Relaxed structures: I4/mmm Ca2ZnN2(001) on P21 HfZrO4(001) [ferroelectric hafnia (100)]

2 cells of Ca2ZnN2(001) on 1 of HfZrO4(001), with [110] along [100]; the film is strained by +0.4% and +0.0% in the plane and −0.1% along its normal. The learned potential PET-MAD placed the film on the substrate, for up to three pairs of terminations. DFT then relaxed up to 6 Å on each side of the interface, with the rest of the substrate held and the rest of the film rigid, and the same atoms of each slab alone.

The interface (16 Ca, 8 Hf, 16 N, 32 O, 8 Zn and 8 Zr atoms), relaxed in r2SCAN+rVV10:
88
Lattice="5.0394 0 0 0 5.0603 0 0 0 60.48" pbc="T T F"
O 5.006 1.251 7.61
O 2.551 3.938 7.785
Zr 3.819 2.526 8.568
Zr 1.22 0.051 8.718
O 2.286 1.614 9.421
O 4.958 3.786 9.691
O 4.916 1.265 10.214
O 2.312 4.186 10.539
Hf 1.201 2.529 11.146
Hf 3.86 0.02 11.463
O 2.828 1.747 12.039
O 0.189 3.791 12.448
O 0.182 1.266 12.765
O 2.894 4.362 13.252
Zr 3.859 2.51 13.782
Zr 1.175 5.04 14.113
O 2.14 1.832 14.643
O 4.842 3.784 15.186
O 4.833 1.252 15.355
O 2.173 4.335 15.881
Hf 1.164 2.516 16.403
Hf 3.871 5.046 16.738
O 2.862 1.805 17.26
O 0.202 3.782 17.786
O 0.193 1.254 17.956
O 2.895 4.362 18.499
Zr 3.86 2.51 19.029
Zr 1.176 5.04 19.359
O 2.141 1.832 19.89
O 4.843 3.784 20.433
O 4.834 1.252 20.602
O 2.174 4.335 21.128
Hf 1.165 2.516 21.65
Hf 3.872 5.046 21.985
O 2.863 1.805 22.507
O 0.178 3.787 22.96
O 0.169 1.222 23.365
O 2.856 4.308 23.742
Zr 3.821 2.563 24.266
Zr 1.202 4.991 24.708
O 2.325 1.625 25.217
O 0.129 3.441 25.497
O 0.11 0.865 26.462
O 2.494 4.114 26.461
Hf 1.352 2.449 26.949
Hf 3.833 4.911 27.681
O 2.846 1.613 27.966
O 0.268 3.586 28.172
Ca 3.69 2.254 29.948
N 3.602 4.774 29.904
Ca 1.136 4.656 30.014
N 1.114 2.116 30.481
Zn 3.64 4.789 31.81
Zn 1.144 2.168 32.246
N 3.669 4.761 33.638
N 1.155 2.233 34.051
Ca 3.67 2.23 34.079
Ca 1.149 4.747 34.084
Ca 1.152 2.226 36.287
Ca 3.671 4.756 36.287
N 3.672 2.226 36.499
N 1.152 4.756 36.499
Zn 3.671 2.226 38.325
Zn 1.151 4.756 38.325
N 3.672 2.227 40.152
N 1.152 4.757 40.152
Ca 1.152 2.227 40.363
Ca 3.672 4.757 40.363
Ca 3.671 2.226 42.548
Ca 1.152 4.756 42.548
N 1.152 2.226 42.76
N 3.672 4.756 42.76
Zn 1.151 2.226 44.586
Zn 3.671 4.756 44.586
N 1.152 2.227 46.413
N 3.672 4.757 46.413
Ca 3.672 2.227 46.623
Ca 1.152 4.757 46.623
Ca 1.152 2.226 48.788
Ca 3.672 4.756 48.788
N 3.674 2.224 48.991
N 1.154 4.754 48.991
Zn 3.675 2.23 50.81
Zn 1.155 4.76 50.81
N 3.675 2.232 52.637
N 1.155 4.763 52.637
Ca 1.157 2.233 52.875
Ca 3.677 4.763 52.875

The strained slab of I4/mmm Ca2ZnN2(001) alone (16 Ca, 16 N and 8 Zn atoms), relaxed in r2SCAN+rVV10:
40
Lattice="5.0394 0 0 0 5.0603 0 0 0 36" pbc="T T F"
Ca 3.693 2.244 6.598
Ca 1.173 4.773 6.598
N 1.173 2.247 6.805
N 3.692 4.777 6.806
Zn 1.173 2.236 8.631
Zn 3.693 4.766 8.631
N 1.172 2.226 10.451
N 3.692 4.756 10.451
Ca 3.692 2.227 10.665
Ca 1.172 4.758 10.665
Ca 1.172 2.225 12.834
Ca 3.692 4.755 12.834
N 3.692 2.225 13.046
N 1.172 4.755 13.046
Zn 3.691 2.224 14.872
Zn 1.172 4.755 14.872
N 3.692 2.225 16.698
N 1.172 4.756 16.698
Ca 1.172 2.225 16.909
Ca 3.692 4.756 16.909
Ca 3.692 2.225 19.094
Ca 1.172 4.755 19.094
N 1.172 2.225 19.306
N 3.692 4.755 19.306
Zn 1.172 2.224 21.133
Zn 3.691 4.755 21.133
N 1.172 2.225 22.959
N 3.692 4.756 22.959
Ca 3.692 2.225 23.17
Ca 1.172 4.756 23.17
Ca 1.173 2.225 25.335
Ca 3.692 4.755 25.335
N 3.694 2.222 25.537
N 1.174 4.753 25.537
Zn 3.695 2.228 27.357
Zn 1.175 4.758 27.357
N 3.695 2.231 29.184
N 1.175 4.761 29.184
Ca 1.177 2.232 29.422
Ca 3.697 4.762 29.422

The interface (16 Ca, 8 Hf, 16 N, 32 O, 8 Zn and 8 Zr atoms), relaxed in r2SCAN+rVV10:
88
Lattice="5.0394 0 0 0 5.0603 0 0 0 60.48" pbc="T T F"
O 0.007 1.216 7.608
O 2.485 3.902 7.798
Hf 1.207 2.496 8.538
Hf 3.809 0.032 8.72
O 2.71 1.572 9.404
O 0.101 3.769 9.646
O 0.096 1.246 10.192
O 2.776 4.206 10.533
Zr 3.832 2.51 11.148
Zr 1.189 0.005 11.44
O 2.172 1.769 12.03
O 4.861 3.786 12.463
O 4.843 1.26 12.767
O 2.172 4.335 13.246
Hf 1.163 2.516 13.768
Hf 3.87 5.046 14.103
O 2.861 1.805 14.625
O 0.201 3.782 15.151
O 0.192 1.254 15.32
O 2.894 4.362 15.863
Zr 3.859 2.51 16.394
Zr 1.175 5.04 16.724
O 2.14 1.832 17.254
O 4.842 3.784 17.797
O 4.833 1.252 17.967
O 2.173 4.335 18.493
Hf 1.164 2.516 19.015
Hf 3.871 5.046 19.35
O 2.862 1.805 19.872
O 0.202 3.782 20.398
O 0.193 1.254 20.567
O 2.895 4.362 21.11
Zr 3.86 2.51 21.64
Zr 1.176 5.04 21.971
O 2.141 1.832 22.501
O 4.87 3.782 22.961
O 4.861 1.218 23.394
O 2.211 4.291 23.731
Hf 1.204 2.578 24.244
Hf 3.83 5.003 24.719
O 2.685 1.631 25.195
O 4.946 3.472 25.506
O 4.907 0.881 26.42
O 2.573 4.162 26.417
Zr 3.673 2.458 26.943
Zr 1.192 4.906 27.649
O 2.114 1.669 27.944
O 4.708 3.648 28.18
N 1.459 4.759 29.917
Ca 1.379 2.235 29.97
Ca 3.923 4.644 30.048
N 3.941 2.091 30.482
Zn 1.427 4.779 31.823
Zn 3.931 2.157 32.248
N 1.411 4.757 33.653
Ca 1.411 2.227 34.086
N 3.929 2.231 34.053
Ca 3.932 4.743 34.092
Ca 3.93 2.224 36.292
Ca 1.411 4.754 36.292
N 1.411 2.223 36.504
N 3.931 4.753 36.504
Zn 1.41 2.223 38.33
Zn 3.93 4.753 38.33
N 1.411 2.224 40.157
N 3.931 4.754 40.157
Ca 3.931 2.224 40.368
Ca 1.411 4.754 40.368
Ca 1.411 2.224 42.553
Ca 3.93 4.754 42.553
N 3.931 2.223 42.765
N 1.411 4.753 42.765
Zn 3.93 2.223 44.591
Zn 1.41 4.753 44.591
N 3.931 2.224 46.418
N 1.411 4.754 46.418
Ca 1.411 2.224 46.628
Ca 3.931 4.754 46.628
Ca 3.931 2.224 48.793
Ca 1.411 4.754 48.793
N 1.413 2.221 48.996
N 3.932 4.751 48.996
Zn 1.414 2.227 50.815
Zn 3.934 4.757 50.815
N 1.414 2.23 52.642
N 3.934 4.76 52.642
Ca 3.936 2.23 52.88
Ca 1.416 4.761 52.88
